Relaxed surfaces of HfN5Sc4 (I4/mmm)

Miller indices refer to the conventional cell with roughly a = 3.2 Å, c = 22.6 Å. A slab's termination, or an adsorbate's site, needn't be the most stable one. Unless it was free, the lattice is the bulk crystal's, which may come from another functional.

A (110) slab (4 Hf, 20 N and 16 Sc atoms), relaxed in r2SCAN:
40
Lattice="4.5008 0 0 -2.2504 11.2443 0 0 0 21.7511" pbc="T T F"
N 2.25 0 7.526
N 0 2.2 7.519
N 2.25 4.493 7.526
N 0 6.751 7.526
N 2.25 9.045 7.519
Hf 0 0 7.617
Sc 2.25 2.29 7.559
Sc 0 4.518 7.565
Sc 2.25 6.726 7.565
Sc 0 8.954 7.559
N 0 0 9.711
N 2.25 2.227 9.733
N 0 4.497 9.73
N 2.25 6.747 9.73
N 0 9.017 9.733
Hf 2.25 0 9.781
Sc 0 2.304 9.758
Sc 2.25 4.512 9.751
Sc 0 6.733 9.751
Sc 2.25 8.94 9.758
Hf 0 0 11.97
N 2.25 0 12.04
N 0 2.227 12.018
Sc 2.25 2.304 11.993
Sc 0 4.512 12
N 2.25 4.497 12.021
N 0 6.747 12.021
Sc 2.25 6.733 12
Sc 0 8.94 11.993
N 2.25 9.017 12.018
Hf 2.25 0 14.134
N 0 0 14.225
N 2.25 2.2 14.232
Sc 0 2.29 14.192
N 0 4.493 14.225
Sc 2.25 4.518 14.186
Sc 0 6.726 14.186
N 2.25 6.751 14.225
N 0 9.045 14.232
Sc 2.25 8.954 14.192

A (110) slab with O added as an adsorbate (8 Hf, 40 N, 1 O and 32 Sc atoms), relaxed in r2SCAN with the first 40 atoms held:
81
Lattice="9.0015 0 0 -2.2504 11.2443 0 0 0 21.7511" pbc="T T F"
N 2.25 0 6.276
N 6.751 0 6.276
N 0 2.2 6.269
N 4.501 2.2 6.269
Sc 2.25 2.29 6.309
Sc 6.751 2.29 6.309
Sc 0 4.518 6.315
N 2.25 4.493 6.276
Sc 4.501 4.518 6.315
N 6.751 4.493 6.276
Sc 2.25 6.726 6.315
Sc 6.751 6.726 6.315
N 0 6.751 6.276
N 4.501 6.751 6.276
Sc 0 8.954 6.309
N 2.25 9.045 6.269
Sc 4.501 8.954 6.309
N 6.751 9.045 6.269
Hf 0 0 6.367
Hf 4.501 0 6.367
N 0 0 8.461
Hf 2.25 0 8.531
N 4.501 0 8.461
Hf 6.751 0 8.531
N 2.25 2.227 8.483
N 6.751 2.227 8.483
Sc 0 2.304 8.508
Sc 4.501 2.304 8.508
N 0 4.497 8.48
Sc 2.25 4.512 8.501
N 4.501 4.497 8.48
Sc 6.751 4.512 8.501
Sc 0 6.733 8.501
N 2.25 6.747 8.48
Sc 4.501 6.733 8.501
N 6.751 6.747 8.48
Sc 2.25 8.94 8.508
Sc 6.751 8.94 8.508
N 0 9.017 8.483
N 4.501 9.017 8.483
N 2.25 0 10.705
Hf 0.044 -0.001 10.761
Hf 4.457 0 10.761
N 6.751 0 10.806
N 0.003 2.216 10.771
N 4.498 2.217 10.771
Sc 2.251 2.267 10.793
Sc 6.751 2.298 10.752
Sc 0.004 4.511 10.758
N 2.25 4.497 10.761
Sc 4.497 4.51 10.754
N 6.751 4.495 10.767
N 0 6.747 10.762
Sc 2.246 6.733 10.758
N 4.501 6.749 10.767
Sc 6.755 6.734 10.754
Sc 4.501 8.946 10.752
Sc 0 8.977 10.793
N 2.247 9.028 10.771
N 6.754 9.027 10.771
N 4.536 0 12.939
Hf 6.751 0 12.9
N 8.967 -0.001 12.939
Sc 2.249 4.503 12.948
Sc 6.752 4.515 12.942
Sc 0.001 6.741 12.948
Sc 4.5 6.729 12.942
N 6.751 2.202 12.978
Sc 0.011 2.29 12.975
N 2.251 2.268 12.959
Sc 4.49 2.291 12.974
N -0.006 4.491 12.957
N 4.506 4.496 12.959
N 6.746 6.748 12.959
N 2.256 6.753 12.957
N -0.001 8.976 12.959
Sc 2.239 8.954 12.975
N 4.501 9.042 12.977
Sc 6.762 8.953 12.974
Hf 2.251 0 13.428
O 2.255 0.002 15.221

A (110) slab with O added as an adsorbate (8 Hf, 40 N, 1 O and 32 Sc atoms), relaxed in r2SCAN with the first 40 atoms held:
81
Lattice="9.0015 0 0 -2.2504 11.2443 0 0 0 21.7511" pbc="T T F"
N 2.25 0 6.276
N 6.751 0 6.276
N 0 2.2 6.269
N 4.501 2.2 6.269
Sc 2.25 2.29 6.309
Sc 6.751 2.29 6.309
Sc 0 4.518 6.315
N 2.25 4.493 6.276
Sc 4.501 4.518 6.315
N 6.751 4.493 6.276
Sc 2.25 6.726 6.315
Sc 6.751 6.726 6.315
N 0 6.751 6.276
N 4.501 6.751 6.276
Sc 0 8.954 6.309
N 2.25 9.045 6.269
Sc 4.501 8.954 6.309
N 6.751 9.045 6.269
Hf 0 0 6.367
Hf 4.501 0 6.367
N 0 0 8.461
Hf 2.25 0 8.531
N 4.501 0 8.461
Hf 6.751 0 8.531
N 2.25 2.227 8.483
N 6.751 2.227 8.483
Sc 0 2.304 8.508
Sc 4.501 2.304 8.508
N 0 4.497 8.48
Sc 2.25 4.512 8.501
N 4.501 4.497 8.48
Sc 6.751 4.512 8.501
Sc 0 6.733 8.501
N 2.25 6.747 8.48
Sc 4.501 6.733 8.501
N 6.751 6.747 8.48
Sc 2.25 8.94 8.508
Sc 6.751 8.94 8.508
N 0 9.017 8.483
N 4.501 9.017 8.483
N 0.002 2.237 10.749
Sc 2.261 2.307 10.741
Sc 2.239 6.731 10.747
N 4.502 6.729 10.747
N 2.226 9.022 10.746
N 6.741 9.036 10.725
Hf 2.298 11.232 10.741
Hf 6.73 11.216 10.748
N 4.515 2.21 10.772
Sc 6.762 2.274 10.786
Sc -0.011 4.518 10.758
N 2.249 4.496 10.765
Sc 4.511 4.511 10.756
N 6.751 4.495 10.78
N -0.018 6.758 10.782
Sc 6.742 6.767 10.791
Sc -0.035 8.944 10.776
Sc 4.517 8.949 10.764
N 0.02 11.24 10.786
N 4.518 11.233 10.787
N 0.116 0.099 12.826
N 4.391 8.905 12.826
Hf 2.267 0.001 12.883
Sc 0.017 2.291 12.939
Sc 2.25 4.52 12.937
Sc 4.486 6.735 12.927
Sc 2.249 8.934 12.934
N 2.272 2.207 12.968
N 6.773 2.19 13.011
Sc 4.524 2.275 12.96
N -0.002 4.502 12.963
N 4.501 4.474 12.96
Sc 6.749 4.521 12.96
Sc -0.029 6.747 12.963
N 2.224 6.733 12.955
N 6.73 6.757 13.012
N -0.025 9.065 13.015
N 2.278 11.232 12.983
Hf 4.577 11.166 13.22
Sc 6.621 9.068 13.308
O 5.509 10.257 14.655

A (110) slab (8 Hf, 40 N and 32 Sc atoms), relaxed in r2SCAN with the first 40 atoms held:
80
Lattice="9.0015 0 0 -2.2504 11.2443 0 0 0 21.7511" pbc="T T F"
N 2.25 0 6.276
N 6.751 0 6.276
N 0 2.2 6.269
N 4.501 2.2 6.269
Sc 2.25 2.29 6.309
Sc 6.751 2.29 6.309
Sc 0 4.518 6.315
N 2.25 4.493 6.276
Sc 4.501 4.518 6.315
N 6.751 4.493 6.276
Sc 2.25 6.726 6.315
Sc 6.751 6.726 6.315
N 0 6.751 6.276
N 4.501 6.751 6.276
Sc 0 8.954 6.309
N 2.25 9.045 6.269
Sc 4.501 8.954 6.309
N 6.751 9.045 6.269
Hf 0 0 6.367
Hf 4.501 0 6.367
N 0 0 8.461
Hf 2.25 0 8.531
N 4.501 0 8.461
Hf 6.751 0 8.531
N 2.25 2.227 8.483
N 6.751 2.227 8.483
Sc 0 2.304 8.508
Sc 4.501 2.304 8.508
N 0 4.497 8.48
Sc 2.25 4.512 8.501
N 4.501 4.497 8.48
Sc 6.751 4.512 8.501
Sc 0 6.733 8.501
N 2.25 6.747 8.48
Sc 4.501 6.733 8.501
N 6.751 6.747 8.48
Sc 2.25 8.94 8.508
Sc 6.751 8.94 8.508
N 0 9.017 8.483
N 4.501 9.017 8.483
Hf 0 0 10.723
Hf 4.501 0 10.723
Sc 2.251 2.306 10.74
Sc 6.751 2.306 10.74
Sc 0 4.512 10.747
Sc 4.501 4.512 10.747
Sc 2.251 6.732 10.747
Sc 6.751 6.732 10.747
Sc 0 8.938 10.74
Sc 4.501 8.938 10.74
N 2.251 0 10.784
N 6.751 0 10.784
N 0 2.23 10.768
N 4.501 2.23 10.767
N 2.251 4.498 10.771
N 6.751 4.498 10.771
N 0 6.746 10.771
N 4.501 6.746 10.771
N 2.25 9.015 10.767
N 6.751 9.015 10.767
Hf 2.251 0 12.885
Hf 6.751 0 12.885
Sc 0 2.296 12.939
Sc 4.501 2.295 12.939
Sc 2.251 4.52 12.935
Sc 6.751 4.52 12.935
Sc 0 6.724 12.935
Sc 4.501 6.724 12.935
Sc 2.25 8.949 12.939
Sc 6.751 8.949 12.938
N 0 0 12.964
N 4.501 0 12.964
N 2.251 2.197 12.986
N 6.752 2.197 12.986
N 0 4.493 12.977
N 4.501 4.493 12.977
N 2.25 6.751 12.977
N 6.751 6.751 12.977
N 0 9.048 12.986
N 4.501 9.048 12.986

A (110) slab (8 Hf, 40 N and 32 Sc atoms), relaxed in HSE06+D4 with the first 40 atoms held:
80
Lattice="9.0015 0 0 -2.2504 11.2443 0 0 0 21.7511" pbc="T T F"
N 2.25 0 6.276
N 6.751 0 6.276
N 0 2.2 6.269
N 4.501 2.2 6.269
Sc 2.25 2.29 6.309
Sc 6.751 2.29 6.309
Sc 0 4.518 6.315
N 2.25 4.493 6.276
Sc 4.501 4.518 6.315
N 6.751 4.493 6.276
Sc 2.25 6.726 6.315
Sc 6.751 6.726 6.315
N 0 6.751 6.276
N 4.501 6.751 6.276
Sc 0 8.954 6.309
N 2.25 9.045 6.269
Sc 4.501 8.954 6.309
N 6.751 9.045 6.269
Hf 0 0 6.367
Hf 4.501 0 6.367
N 0 0 8.461
Hf 2.25 0 8.531
N 4.501 0 8.461
Hf 6.751 0 8.531
N 2.25 2.227 8.483
N 6.751 2.227 8.483
Sc 0 2.304 8.508
Sc 4.501 2.304 8.508
N 0 4.497 8.48
Sc 2.25 4.512 8.501
N 4.501 4.497 8.48
Sc 6.751 4.512 8.501
Sc 0 6.733 8.501
N 2.25 6.747 8.48
Sc 4.501 6.733 8.501
N 6.751 6.747 8.48
Sc 2.25 8.94 8.508
Sc 6.751 8.94 8.508
N 0 9.017 8.483
N 4.501 9.017 8.483
Hf 0 0 10.687
Hf 4.501 0 10.687
N 0 2.243 10.735
N 4.5 2.243 10.735
Sc 2.251 2.292 10.702
Sc 6.752 2.292 10.702
Sc 0 4.507 10.708
N 2.25 4.501 10.731
Sc 4.501 4.507 10.708
N 6.751 4.501 10.731
N 0 6.744 10.731
Sc 2.25 6.737 10.708
N 4.501 6.744 10.731
Sc 6.751 6.737 10.708
Sc 0 8.953 10.702
N 2.251 9.002 10.735
Sc 4.5 8.953 10.702
N 6.751 9.002 10.735
N 2.25 0 10.757
N 6.751 0 10.757
Hf 2.25 0 12.845
Hf 6.751 0 12.845
N 0 0 12.935
N 4.501 0 12.935
N 2.25 2.206 12.932
N 6.751 2.206 12.932
Sc 0 2.296 12.88
Sc 4.501 2.296 12.88
N 0 4.497 12.916
Sc 2.251 4.52 12.872
N 4.501 4.497 12.916
Sc 6.751 4.52 12.872
Sc 0 6.724 12.872
N 2.25 6.748 12.916
Sc 4.501 6.724 12.872
N 6.751 6.748 12.916
Sc 2.25 8.948 12.88
Sc 6.751 8.948 12.88
N 0 9.039 12.932
N 4.501 9.039 12.932

A (110) slab with O added as an adsorbate (8 Hf, 40 N, 1 O and 32 Sc atoms), relaxed in HSE06+D4 with the first 40 atoms held:
81
Lattice="9.0015 0 0 -2.2504 11.2443 0 0 0 21.7511" pbc="T T F"
N 2.25 0 6.276
N 6.751 0 6.276
N 0 2.2 6.269
N 4.501 2.2 6.269
Sc 2.25 2.29 6.309
Sc 6.751 2.29 6.309
Sc 0 4.518 6.315
N 2.25 4.493 6.276
Sc 4.501 4.518 6.315
N 6.751 4.493 6.276
Sc 2.25 6.726 6.315
Sc 6.751 6.726 6.315
N 0 6.751 6.276
N 4.501 6.751 6.276
Sc 0 8.954 6.309
N 2.25 9.045 6.269
Sc 4.501 8.954 6.309
N 6.751 9.045 6.269
Hf 0 0 6.367
Hf 4.501 0 6.367
N 0 0 8.461
Hf 2.25 0 8.531
N 4.501 0 8.461
Hf 6.751 0 8.531
N 2.25 2.227 8.483
N 6.751 2.227 8.483
Sc 0 2.304 8.508
Sc 4.501 2.304 8.508
N 0 4.497 8.48
Sc 2.25 4.512 8.501
N 4.501 4.497 8.48
Sc 6.751 4.512 8.501
Sc 0 6.733 8.501
N 2.25 6.747 8.48
Sc 4.501 6.733 8.501
N 6.751 6.747 8.48
Sc 2.25 8.94 8.508
Sc 6.751 8.94 8.508
N 0 9.017 8.483
N 4.501 9.017 8.483
Hf 0.041 0 10.724
N 2.25 0 10.692
Hf 4.46 0 10.724
N 0.002 2.223 10.736
N 4.498 2.224 10.736
Sc 6.751 2.295 10.718
Sc 0.004 4.511 10.718
N 2.25 4.501 10.722
Sc 4.497 4.509 10.716
N 6.751 4.496 10.727
N 0 6.744 10.722
Sc 2.246 6.734 10.718
N 4.501 6.748 10.727
Sc 6.755 6.735 10.716
Sc 4.5 8.949 10.718
N 2.248 9.021 10.736
N 6.754 9.02 10.736
N 6.751 0 10.778
Sc 2.251 2.262 10.753
Sc 0 8.982 10.753
N 4.541 0.001 12.896
Hf 6.751 0 12.861
N 8.961 -0.001 12.896
N 6.751 2.208 12.919
Sc 0.012 2.295 12.916
N 2.251 2.28 12.9
Sc 4.489 2.295 12.916
N -0.007 4.491 12.899
Sc 2.249 4.503 12.885
N 4.507 4.497 12.899
Sc 6.753 4.518 12.881
Sc 0.002 6.741 12.885
Sc 4.499 6.726 12.881
N 6.744 6.747 12.899
N 2.257 6.753 12.899
Sc 2.238 8.95 12.916
Sc 6.763 8.95 12.916
N -0.001 8.965 12.9
N 4.501 9.036 12.919
Hf 2.25 0 13.364
O 2.25 0 15.153
